Relaxed structures from a DFT study of the Ga vacancy at the threading edge (a-type) dislocation in GaN (P63mc)

They can include metastable forms and reference structures, such as a clean host or a free molecule. Learned potentials proposed many of the starting structures, and made any amorphous part.

The defect in the perfect supercell (Ga335N336, net moment 3 μB), relaxed in r2SCAN:
671
Lattice="17.5099 -19.2996 0 20.6935 19.2996 0 0 0 10.3674" pbc="T T T"
Ga 15.895 -14.708 0.006
Ga 19.125 -14.708 0.006
Ga 1.577 -0.937 0.006
Ga 36.626 -0.936 0.006
Ga 3.191 1.86 0.006
Ga 35.012 1.86 0.006
N 15.908 -14.696 1.95
N 22.289 -14.702 1.948
N 11.14 -11.946 1.948
N 14.322 -11.943 1.948
N 17.51 -11.946 1.947
N 20.698 -11.943 1.948
N 23.88 -11.945 1.949
N 9.549 -9.189 1.948
N 12.732 -9.188 1.948
N 15.917 -9.19 1.948
N 19.102 -9.19 1.948
N 22.287 -9.188 1.948
N 25.47 -9.189 1.948
N 7.958 -6.433 1.948
N 11.142 -6.432 1.948
N 14.326 -6.433 1.948
N 17.51 -6.433 1.948
N 20.694 -6.433 1.948
N 23.878 -6.432 1.948
N 27.061 -6.433 1.948
N 30.244 -6.433 1.948
N 6.367 -3.677 1.948
N 9.55 -3.676 1.948
N 12.734 -3.676 1.948
N 15.918 -3.676 1.948
N 19.101 -3.676 1.948
N 22.285 -3.676 1.948
N 25.469 -3.676 1.948
N 28.653 -3.676 1.948
N 31.836 -3.677 1.948
N 1.594 -0.931 1.95
N 4.776 -0.919 1.947
N 7.959 -0.919 1.948
N 11.143 -0.919 1.948
N 14.326 -0.919 1.948
N 17.51 -0.919 1.948
N 20.693 -0.92 1.948
N 23.877 -0.919 1.948
N 27.06 -0.919 1.948
N 30.244 -0.919 1.948
N 33.427 -0.92 1.947
N 36.609 -0.931 1.95
N 3.195 1.843 1.95
N 6.373 1.84 1.948
N 9.553 1.839 1.948
N 12.735 1.838 1.948
N 15.918 1.838 1.948
N 19.101 1.837 1.948
N 22.285 1.837 1.948
N 25.467 1.838 1.948
N 28.65 1.838 1.948
N 31.83 1.84 1.948
N 35.008 1.843 1.95
N 7.962 4.597 1.949
N 11.144 4.595 1.948
N 14.327 4.595 1.948
N 17.51 4.594 1.948
N 20.693 4.594 1.948
N 23.876 4.594 1.948
N 27.059 4.595 1.948
N 30.241 4.596 1.949
N 33.424 4.598 1.948
N 9.553 7.353 1.948
N 12.735 7.352 1.948
N 15.918 7.351 1.948
N 19.101 7.351 1.948
N 22.285 7.351 1.948
N 25.468 7.352 1.948
N 28.65 7.353 1.948
N 11.143 10.11 1.948
N 14.326 10.108 1.948
N 17.509 10.107 1.948
N 20.693 10.107 1.948
N 23.877 10.108 1.948
N 27.06 10.109 1.948
N 15.917 12.864 1.948
N 19.101 12.863 1.949
N 22.285 12.863 1.949
N 25.469 12.864 1.948
N 17.508 15.618 1.948
N 20.693 15.619 1.948
N 23.878 15.618 1.948
N 19.111 -14.696 1.95
N 17.51 -17.461 2.128
Ga 14.321 -15.621 2.59
Ga 17.51 -15.6 2.565
Ga 20.698 -15.621 2.59
Ga 12.731 -12.864 2.588
Ga 15.915 -12.858 2.586
Ga 19.105 -12.858 2.586
Ga 22.288 -12.864 2.588
Ga 11.141 -10.108 2.587
Ga 14.324 -10.106 2.587
Ga 17.51 -10.108 2.586
Ga 20.695 -10.106 2.588
Ga 23.878 -10.108 2.587
Ga 27.062 -10.109 2.587
Ga 9.55 -7.351 2.587
Ga 12.733 -7.351 2.587
Ga 15.918 -7.352 2.587
Ga 19.102 -7.352 2.587
Ga 22.286 -7.351 2.587
Ga 25.469 -7.351 2.587
Ga 28.653 -7.352 2.587
Ga 4.777 -4.598 2.588
Ga 7.959 -4.595 2.587
Ga 11.142 -4.595 2.587
Ga 14.326 -4.595 2.587
Ga 17.51 -4.595 2.587
Ga 20.693 -4.595 2.587
Ga 23.877 -4.595 2.587
Ga 27.061 -4.595 2.587
Ga 30.244 -4.595 2.587
Ga 3.188 -1.845 2.586
Ga 6.368 -1.838 2.586
Ga 9.551 -1.838 2.587
Ga 12.734 -1.838 2.587
Ga 15.918 -1.838 2.587
Ga 19.101 -1.838 2.587
Ga 22.285 -1.838 2.587
Ga 25.469 -1.838 2.587
Ga 28.652 -1.838 2.587
Ga 31.835 -1.838 2.586
Ga 35.014 -1.845 2.586
Ga 1.612 0.908 2.565
Ga 4.783 0.918 2.586
Ga 7.962 0.919 2.588
Ga 11.144 0.919 2.587
Ga 14.327 0.919 2.587
Ga 17.51 0.918 2.587
Ga 20.693 0.918 2.587
Ga 23.876 0.919 2.587
Ga 27.059 0.919 2.587
Ga 30.241 0.919 2.587
Ga 33.419 0.918 2.586
Ga 36.591 0.908 2.565
Ga 6.37 3.678 2.588
Ga 9.553 3.676 2.587
Ga 12.735 3.676 2.587
Ga 15.918 3.675 2.587
Ga 19.101 3.675 2.587
Ga 22.285 3.675 2.587
Ga 25.468 3.676 2.587
Ga 28.65 3.676 2.587
Ga 31.833 3.677 2.588
Ga 7.961 6.434 2.587
Ga 11.144 6.433 2.587
Ga 14.326 6.433 2.587
Ga 17.51 6.432 2.587
Ga 20.693 6.432 2.587
Ga 23.876 6.432 2.587
Ga 27.059 6.433 2.587
Ga 30.242 6.434 2.587
Ga 12.735 9.19 2.587
Ga 15.918 9.189 2.587
Ga 19.101 9.189 2.587
Ga 22.285 9.189 2.587
Ga 25.468 9.189 2.587
Ga 28.651 9.19 2.587
Ga 14.326 11.946 2.587
Ga 17.509 11.945 2.587
Ga 20.693 11.945 2.587
Ga 23.877 11.945 2.587
Ga 27.061 11.946 2.587
Ga 15.916 14.701 2.587
Ga 19.101 14.701 2.588
Ga 22.285 14.701 2.588
Ga 20.693 17.456 2.59
N 14.322 -15.621 4.539
N 17.51 -15.613 4.534
N 20.697 -15.621 4.539
N 12.733 -12.865 4.54
N 15.916 -12.862 4.538
N 19.103 -12.862 4.538
N 22.287 -12.865 4.541
N 11.141 -10.108 4.54
N 14.325 -10.107 4.541
N 17.51 -10.108 4.54
N 20.694 -10.107 4.541
N 23.878 -10.108 4.54
N 27.061 -10.109 4.54
N 9.55 -7.352 4.54
N 12.734 -7.351 4.54
N 15.918 -7.352 4.54
N 19.102 -7.352 4.54
N 22.286 -7.351 4.54
N 25.469 -7.351 4.54
N 28.653 -7.352 4.54
N 4.776 -4.597 4.541
N 7.959 -4.595 4.54
N 11.142 -4.595 4.54
N 14.326 -4.595 4.54
N 17.51 -4.595 4.54
N 20.693 -4.595 4.54
N 23.877 -4.595 4.54
N 27.061 -4.595 4.54
N 30.244 -4.595 4.54
N 3.186 -1.842 4.538
N 6.367 -1.838 4.54
N 9.551 -1.838 4.54
N 12.734 -1.838 4.54
N 15.918 -1.838 4.54
N 19.101 -1.838 4.54
N 22.285 -1.838 4.54
N 25.469 -1.838 4.54
N 28.652 -1.838 4.54
N 31.836 -1.838 4.54
N 35.017 -1.842 4.538
N 1.601 0.914 4.534
N 4.78 0.918 4.538
N 7.961 0.919 4.541
N 11.144 0.919 4.54
N 14.327 0.919 4.54
N 17.51 0.918 4.54
N 20.693 0.918 4.54
N 23.876 0.919 4.54
N 27.059 0.919 4.54
N 30.242 0.919 4.541
N 33.423 0.918 4.538
N 36.602 0.914 4.534
N 6.369 3.677 4.541
N 9.552 3.676 4.54
N 12.735 3.676 4.54
N 15.918 3.675 4.54
N 19.101 3.675 4.54
N 22.285 3.675 4.54
N 25.468 3.676 4.54
N 28.651 3.676 4.54
N 31.834 3.677 4.54
N 7.96 6.434 4.54
N 11.143 6.433 4.54
N 14.326 6.433 4.54
N 17.51 6.432 4.54
N 20.693 6.432 4.54
N 23.876 6.432 4.54
N 27.06 6.433 4.54
N 30.243 6.434 4.54
N 12.734 9.19 4.54
N 15.918 9.189 4.54
N 19.101 9.189 4.54
N 22.285 9.189 4.54
N 25.468 9.19 4.54
N 28.652 9.19 4.54
N 14.326 11.947 4.54
N 17.509 11.946 4.54
N 20.693 11.945 4.54
N 23.877 11.946 4.54
N 27.061 11.947 4.54
N 15.917 14.703 4.541
N 19.101 14.702 4.54
N 22.285 14.702 4.541
N 20.693 17.457 4.539
Ga 17.51 -17.461 5.147
Ga 15.914 -14.701 5.173
Ga 19.105 -14.701 5.173
Ga 22.288 -14.703 5.18
Ga 11.141 -11.946 5.179
Ga 14.325 -11.945 5.179
Ga 17.51 -11.947 5.179
Ga 20.695 -11.945 5.179
Ga 23.879 -11.946 5.179
Ga 9.55 -9.19 5.179
Ga 12.733 -9.189 5.179
Ga 15.918 -9.19 5.179
Ga 19.102 -9.19 5.179
Ga 22.286 -9.189 5.179
Ga 25.47 -9.189 5.179
Ga 7.958 -6.433 5.179
Ga 11.142 -6.432 5.179
Ga 14.326 -6.433 5.179
Ga 17.51 -6.433 5.179
Ga 20.694 -6.433 5.179
Ga 23.877 -6.432 5.179
Ga 27.061 -6.433 5.179
Ga 30.244 -6.433 5.179
Ga 6.367 -3.676 5.179
Ga 9.55 -3.676 5.179
Ga 12.734 -3.676 5.179
Ga 15.918 -3.676 5.179
Ga 19.101 -3.676 5.179
Ga 22.285 -3.676 5.179
Ga 25.469 -3.676 5.179
Ga 28.653 -3.676 5.179
Ga 31.836 -3.676 5.179
Ga 1.593 -0.923 5.173
Ga 4.775 -0.919 5.179
Ga 7.959 -0.919 5.179
Ga 11.143 -0.919 5.179
Ga 14.326 -0.919 5.179
Ga 17.51 -0.919 5.179
Ga 20.693 -0.92 5.179
Ga 23.877 -0.919 5.179
Ga 27.06 -0.919 5.179
Ga 30.244 -0.919 5.179
Ga 33.427 -0.919 5.179
Ga 36.61 -0.923 5.173
Ga 3.188 1.839 5.172
Ga 6.369 1.839 5.179
Ga 9.552 1.838 5.179
Ga 12.735 1.838 5.179
Ga 15.918 1.838 5.179
Ga 19.101 1.837 5.179
Ga 22.285 1.837 5.179
Ga 25.468 1.838 5.179
Ga 28.651 1.838 5.179
Ga 31.834 1.838 5.179
Ga 35.015 1.839 5.173
Ga 7.961 4.596 5.179
Ga 11.144 4.595 5.179
Ga 14.327 4.595 5.179
Ga 17.51 4.594 5.179
Ga 20.693 4.594 5.179
Ga 23.876 4.595 5.179
Ga 27.059 4.595 5.179
Ga 30.242 4.596 5.179
Ga 33.425 4.597 5.179
Ga 9.552 7.353 5.179
Ga 12.735 7.352 5.179
Ga 15.918 7.351 5.179
Ga 19.101 7.351 5.179
Ga 22.285 7.351 5.179
Ga 25.468 7.352 5.179
Ga 28.651 7.353 5.179
Ga 11.143 10.11 5.179
Ga 14.326 10.109 5.179
Ga 17.509 10.108 5.179
Ga 20.693 10.108 5.179
Ga 23.877 10.108 5.179
Ga 27.06 10.109 5.179
Ga 15.918 12.865 5.179
Ga 19.101 12.864 5.179
Ga 22.285 12.864 5.179
Ga 25.469 12.865 5.179
Ga 17.509 15.621 5.179
Ga 20.693 15.62 5.179
Ga 23.877 15.621 5.179
N 17.51 -17.461 7.114
N 15.914 -14.705 7.122
N 19.106 -14.705 7.122
N 22.288 -14.702 7.132
N 11.14 -11.946 7.132
N 14.325 -11.947 7.132
N 17.51 -11.95 7.133
N 20.694 -11.947 7.132
N 23.879 -11.946 7.132
N 9.549 -9.189 7.132
N 12.733 -9.19 7.132
N 15.918 -9.191 7.132
N 19.101 -9.191 7.132
N 22.286 -9.19 7.132
N 25.47 -9.189 7.132
N 7.958 -6.433 7.132
N 11.142 -6.433 7.132
N 14.326 -6.433 7.132
N 17.51 -6.433 7.132
N 20.693 -6.433 7.132
N 23.877 -6.433 7.132
N 27.061 -6.433 7.132
N 30.245 -6.433 7.132
N 6.366 -3.675 7.132
N 9.55 -3.676 7.132
N 12.734 -3.676 7.132
N 15.918 -3.676 7.132
N 19.101 -3.676 7.132
N 22.285 -3.676 7.132
N 25.469 -3.676 7.132
N 28.653 -3.676 7.132
N 31.837 -3.675 7.132
N 1.589 -0.922 7.122
N 4.773 -0.918 7.133
N 7.958 -0.919 7.132
N 11.142 -0.919 7.132
N 14.326 -0.919 7.132
N 17.51 -0.92 7.132
N 20.693 -0.92 7.132
N 23.877 -0.919 7.132
N 27.061 -0.919 7.132
N 30.245 -0.919 7.132
N 33.43 -0.918 7.133
N 36.614 -0.922 7.122
N 3.185 1.842 7.122
N 6.367 1.839 7.132
N 9.552 1.838 7.132
N 12.735 1.838 7.132
N 15.918 1.837 7.132
N 19.101 1.837 7.132
N 22.285 1.837 7.132
N 25.468 1.838 7.132
N 28.652 1.838 7.132
N 31.836 1.839 7.132
N 35.018 1.842 7.122
N 7.961 4.596 7.132
N 11.144 4.595 7.132
N 14.327 4.595 7.132
N 17.51 4.594 7.132
N 20.693 4.594 7.132
N 23.876 4.594 7.132
N 27.059 4.595 7.132
N 30.242 4.596 7.132
N 33.424 4.597 7.132
N 9.552 7.353 7.132
N 12.735 7.352 7.132
N 15.918 7.351 7.132
N 19.101 7.351 7.132
N 22.285 7.351 7.132
N 25.468 7.352 7.132
N 28.651 7.353 7.132
N 11.143 10.11 7.132
N 14.326 10.109 7.132
N 17.509 10.108 7.132
N 20.693 10.107 7.132
N 23.877 10.108 7.132
N 27.06 10.109 7.132
N 15.918 12.866 7.132
N 19.101 12.864 7.132
N 22.285 12.864 7.132
N 25.468 12.866 7.132
N 17.51 15.623 7.132
N 20.693 15.62 7.132
N 23.876 15.623 7.132
Ga 14.325 -15.623 7.766
Ga 17.51 -15.635 7.754
Ga 20.694 -15.623 7.766
Ga 12.733 -12.865 7.77
Ga 15.917 -12.87 7.771
Ga 19.102 -12.871 7.771
Ga 22.287 -12.865 7.77
Ga 11.141 -10.108 7.771
Ga 14.326 -10.109 7.77
Ga 17.51 -10.111 7.771
Ga 20.694 -10.109 7.77
Ga 23.878 -10.108 7.771
Ga 27.062 -10.109 7.771
Ga 9.55 -7.351 7.771
Ga 12.734 -7.352 7.771
Ga 15.918 -7.353 7.771
Ga 19.101 -7.353 7.771
Ga 22.285 -7.352 7.771
Ga 25.469 -7.351 7.771
Ga 28.653 -7.352 7.771
Ga 4.775 -4.595 7.77
Ga 7.958 -4.594 7.771
Ga 11.142 -4.595 7.771
Ga 14.326 -4.595 7.771
Ga 17.51 -4.595 7.771
Ga 20.693 -4.595 7.771
Ga 23.877 -4.595 7.771
Ga 27.061 -4.595 7.771
Ga 30.245 -4.595 7.771
Ga 3.179 -1.836 7.771
Ga 6.365 -1.837 7.771
Ga 9.55 -1.838 7.771
Ga 12.734 -1.838 7.771
Ga 15.918 -1.838 7.771
Ga 19.101 -1.838 7.771
Ga 22.285 -1.838 7.771
Ga 25.469 -1.838 7.771
Ga 28.653 -1.838 7.771
Ga 31.838 -1.837 7.771
Ga 35.024 -1.836 7.771
Ga 1.581 0.925 7.754
Ga 4.771 0.922 7.771
Ga 7.959 0.919 7.77
Ga 11.143 0.919 7.771
Ga 14.326 0.919 7.771
Ga 17.51 0.918 7.771
Ga 20.693 0.918 7.771
Ga 23.877 0.919 7.771
Ga 27.06 0.919 7.771
Ga 30.244 0.919 7.77
Ga 33.431 0.922 7.771
Ga 36.622 0.925 7.754
Ga 6.369 3.677 7.77
Ga 9.552 3.676 7.771
Ga 12.735 3.676 7.771
Ga 15.918 3.675 7.771
Ga 19.101 3.675 7.771
Ga 22.285 3.675 7.771
Ga 25.468 3.676 7.771
Ga 28.651 3.676 7.771
Ga 31.834 3.677 7.77
Ga 7.96 6.434 7.771
Ga 11.143 6.433 7.771
Ga 14.326 6.433 7.771
Ga 17.51 6.432 7.771
Ga 20.693 6.432 7.771
Ga 23.876 6.432 7.771
Ga 27.06 6.433 7.771
Ga 30.243 6.434 7.771
Ga 12.735 9.19 7.771
Ga 15.918 9.189 7.771
Ga 19.101 9.189 7.771
Ga 22.285 9.189 7.771
Ga 25.468 9.19 7.771
Ga 28.652 9.191 7.771
Ga 14.326 11.947 7.771
Ga 17.509 11.946 7.771
Ga 20.693 11.945 7.771
Ga 23.877 11.946 7.771
Ga 27.06 11.947 7.771
Ga 15.918 14.704 7.77
Ga 19.101 14.702 7.77
Ga 22.285 14.702 7.77
Ga 20.693 17.46 7.766
N 14.314 -15.616 9.721
N 20.706 -15.616 9.721
N 17.51 -15.442 9.663
N 12.729 -12.862 9.724
N 15.91 -12.86 9.724
N 19.109 -12.86 9.724
N 22.29 -12.862 9.724
N 11.141 -10.107 9.724
N 14.324 -10.106 9.723
N 17.51 -10.11 9.724
N 20.695 -10.106 9.723
N 23.879 -10.107 9.724
N 27.062 -10.108 9.724
N 9.55 -7.351 9.724
N 12.733 -7.35 9.724
N 15.918 -7.352 9.724
N 19.101 -7.352 9.724
N 22.286 -7.35 9.724
N 25.47 -7.351 9.724
N 28.653 -7.352 9.724
N 4.777 -4.598 9.723
N 7.958 -4.595 9.724
N 11.142 -4.594 9.724
N 14.326 -4.595 9.724
N 17.51 -4.595 9.724
N 20.693 -4.595 9.724
N 23.877 -4.594 9.724
N 27.061 -4.595 9.724
N 30.244 -4.595 9.724
N 3.185 -1.848 9.725
N 6.366 -1.837 9.724
N 9.55 -1.838 9.724
N 12.734 -1.838 9.724
N 15.918 -1.838 9.724
N 19.101 -1.838 9.724
N 22.285 -1.838 9.724
N 25.469 -1.838 9.724
N 28.653 -1.838 9.724
N 31.837 -1.837 9.724
N 35.018 -1.848 9.725
N 1.748 0.829 9.663
N 36.456 0.83 9.663
N 4.785 0.923 9.724
N 7.963 0.919 9.723
N 11.144 0.919 9.724
N 14.327 0.918 9.724
N 17.51 0.918 9.724
N 20.693 0.918 9.724
N 23.876 0.919 9.724
N 27.059 0.919 9.724
N 30.24 0.919 9.723
N 33.418 0.923 9.725
N 6.373 3.678 9.724
N 9.553 3.676 9.724
N 12.736 3.676 9.724
N 15.918 3.675 9.724
N 19.101 3.675 9.724
N 22.285 3.675 9.724
N 25.467 3.676 9.724
N 28.649 3.676 9.724
N 31.83 3.678 9.724
N 7.962 6.435 9.724
N 11.144 6.433 9.724
N 14.326 6.432 9.724
N 17.51 6.432 9.724
N 20.693 6.432 9.724
N 23.876 6.432 9.724
N 27.059 6.433 9.724
N 30.241 6.434 9.724
N 12.734 9.19 9.724
N 15.918 9.189 9.724
N 19.101 9.188 9.724
N 22.285 9.188 9.724
N 25.469 9.189 9.724
N 28.652 9.191 9.724
N 14.325 11.946 9.724
N 17.509 11.945 9.724
N 20.693 11.944 9.724
N 23.878 11.945 9.724
N 27.061 11.946 9.724
N 15.916 14.701 9.723
N 19.1 14.698 9.724
N 22.286 14.698 9.724
N 20.693 17.447 9.721
Ga 22.295 -14.699 10.362
Ga 17.51 -11.951 10.36
Ga 11.138 -11.944 10.363
Ga 14.319 -11.942 10.363
Ga 20.7 -11.942 10.363
Ga 23.881 -11.944 10.363
Ga 9.549 -9.189 10.363
Ga 12.732 -9.188 10.363
Ga 15.918 -9.19 10.362
Ga 19.101 -9.19 10.362
Ga 22.287 -9.188 10.363
Ga 25.47 -9.189 10.363
Ga 7.958 -6.433 10.362
Ga 11.142 -6.432 10.362
Ga 14.326 -6.433 10.362
Ga 17.51 -6.433 10.362
Ga 20.693 -6.433 10.362
Ga 23.878 -6.432 10.363
Ga 27.061 -6.432 10.362
Ga 30.245 -6.433 10.362
Ga 6.367 -3.676 10.362
Ga 9.55 -3.676 10.362
Ga 12.734 -3.676 10.362
Ga 15.918 -3.676 10.362
Ga 19.101 -3.676 10.362
Ga 22.285 -3.676 10.362
Ga 25.469 -3.676 10.362
Ga 28.653 -3.676 10.362
Ga 31.836 -3.676 10.362
Ga 4.772 -0.917 10.36
Ga 7.958 -0.919 10.362
Ga 11.143 -0.919 10.362
Ga 14.326 -0.919 10.362
Ga 17.51 -0.92 10.363
Ga 20.693 -0.92 10.362
Ga 23.877 -0.919 10.362
Ga 27.06 -0.919 10.362
Ga 30.245 -0.919 10.362
Ga 33.431 -0.917 10.36
Ga 6.375 1.841 10.363
Ga 9.554 1.838 10.363
Ga 12.736 1.838 10.363
Ga 15.918 1.837 10.363
Ga 19.101 1.837 10.363
Ga 22.285 1.837 10.363
Ga 25.467 1.838 10.363
Ga 28.649 1.838 10.363
Ga 31.829 1.841 10.363
Ga 7.964 4.597 10.363
Ga 11.145 4.595 10.363
Ga 14.327 4.595 10.363
Ga 17.51 4.594 10.363
Ga 20.693 4.594 10.363
Ga 23.876 4.594 10.363
Ga 27.058 4.595 10.363
Ga 30.239 4.597 10.363
Ga 33.418 4.601 10.362
Ga 9.553 7.354 10.363
Ga 12.735 7.352 10.363
Ga 15.918 7.351 10.363
Ga 19.101 7.351 10.363
Ga 22.285 7.351 10.363
Ga 25.468 7.351 10.363
Ga 28.65 7.353 10.363
Ga 11.143 10.11 10.363
Ga 14.326 10.108 10.363
Ga 17.509 10.107 10.363
Ga 20.693 10.106 10.363
Ga 23.877 10.107 10.363
Ga 27.06 10.109 10.363
Ga 15.917 12.864 10.363
Ga 19.101 12.861 10.363
Ga 22.285 12.861 10.363
Ga 25.469 12.864 10.363
Ga 17.509 15.616 10.363
Ga 20.693 15.612 10.362
Ga 23.878 15.615 10.363
